Relaxed crystal structures

La18Ni12O41 (Cm), relaxed in r2SCAN+U:
{"group": "Cm", "cell": {"a": 12.251, "b": 20.185, "c": 7.794, "beta": 107.66}, "sites": [["La", "2a", 0, 0, 0], ["La", "2a", -0.0031, 0, 0.5209], ["La", "2a", 0.3194, 0, 0.1727], ["La", "2a", 0.318, 0, 0.6722], ["La", "2a", 0.6412, 0, 0.3472], ["La", "2a", 0.6442, 0, 0.8261], ["La", "4b", 0.1455, 0.3193, 0.3294], ["La", "4b", 0.1494, 0.319, 0.8408], ["La", "4b", 0.3108, 0.1802, 0.6582], ["La", "4b", 0.3203, 0.1796, 0.1773], ["La", "4b", 0.4781, 0.3222, -0.0086], ["La", "4b", 0.4856, 0.3227, 0.5083], ["Ni", "4b", 0.1486, 0.0966, 0.3328], ["Ni", "4b", 0.1528, 0.0988, 0.8383], ["Ni", "4b", 0.3137, 0.4, 0.1667], ["Ni", "4b", 0.3125, 0.4046, 0.6674], ["Ni", "4b", 0.4834, 0.0995, 0.5035], ["Ni", "4b", 0.4842, 0.0978, 0.001], ["O", "2a", 0.1472, 0, 0.2785], ["O", "2a", 0.1742, 0, 0.8906], ["O", "2a", 0.4554, 0, 0.9659], ["O", "2a", 0.5027, 0, 0.5323], ["O", "2a", 0.7754, 0, 0.6378], ["O", "4b", 0.0101, 0.2941, 0.0319], ["O", "4b", 0.1297, 0.2054, 0.7909], ["O", "4b", 0.1465, 0.1157, 0.0859], ["O", "4b", 0.1443, 0.3877, 0.5832], ["O", "4b", 0.1527, 0.0819, 0.5848], ["O", "4b", 0.1551, 0.418, 0.0879], ["O", "4b", 0.154, 0.2038, 0.3754], ["O", "4b", 0.3035, 0.2982, 0.1445], ["O", "4b", 0.321, 0.0917, 0.4204], ["O", "4b", 0.3116, 0.4046, 0.4063], ["O", "4b", 0.3167, 0.4141, 0.9296], ["O", "4b", 0.3203, 0.1154, 0.9209], ["O", "4b", 0.3329, 0.2984, 0.6928], ["O", "4b", 0.4626, 0.2084, 0.4705], ["O", "4b", 0.4745, 0.4072, 0.2505], ["O", "4b", 0.4847, 0.0923, 0.2583], ["O", "4b", 0.4808, 0.4155, 0.7484], ["O", "4b", 0.4836, 0.1069, 0.7469]]}

NaNiO2 (C2/m), relaxed in r2SCAN+U:
{"group": "C2/m", "cell": {"a": 5.338, "b": 2.831, "c": 5.572, "beta": 110.92}, "sites": [["Na", "2a", 0, 0, 0], ["Ni", "2d", 0, 0.5, 0.5], ["O", "4i", 0.2136, 0, 0.6975]]}

Ni3(AsO4)2 (P21/c), relaxed in r2SCAN+U:
{"group": "P2_1/c", "cell": {"a": 5.776, "b": 9.574, "c": 10.203, "beta": 87.12}, "sites": [["Ni", "4e", 0.8614, 0.1228, 0.9422], ["Ni", "4e", 0.142, 0.1364, 0.216], ["Ni", "4e", 0.3838, 0.1348, 0.4657], ["As", "4e", 0.8663, 0.1565, 0.6188], ["As", "4e", 0.3746, 0.0561, 0.7953], ["O", "4e", 0.8681, -0.019, 0.6185], ["O", "4e", 0.8839, 0.2251, 0.771], ["O", "4e", 0.1031, 0.2444, 0.5468], ["O", "4e", 0.6553, 0.2325, 0.535], ["O", "4e", 0.3821, 0.0072, 0.6356], ["O", "4e", 0.1273, -0.0112, 0.8771], ["O", "4e", 0.6139, -0.0044, 0.8675], ["O", "4e", 0.3672, 0.2329, 0.8057]]}

Ni2GeO4 (Fd-3m), relaxed in r2SCAN+U:
{"group": "Fd-3m", "origin": 2, "cell": {"a": 8.239}, "sites": [["Ni", "16c", 0, 0, 0], ["Ge", "8b", 0.375, 0.375, 0.375], ["O", "32e", 0.2503, 0.2503, 0.2503]]}

Na4Ni5O10 (P-1), relaxed in r2SCAN+U:
{"group": "P-1", "cell": {"a": 5.12, "b": 6.266, "c": 6.847, "alpha": 110.05, "beta": 96.36, "gamma": 106.21}, "sites": [["Na", "2i", 0.1857, 0.8786, 0.3741], ["Na", "2i", 0.3993, 0.306, 0.8103], ["Ni", "1a", 0, 0, 0], ["Ni", "2i", 0.2037, 0.4027, 0.4026], ["Ni", "2i", 0.3983, 0.8006, 0.7958], ["O", "2i", 0.1021, 0.9051, 0.711], ["O", "2i", 0.1301, 0.4897, 0.6755], ["O", "2i", 0.316, 0.3185, 0.1408], ["O", "2i", 0.3321, 0.8856, 0.0737], ["O", "2i", 0.479, 0.7234, 0.5231]]}
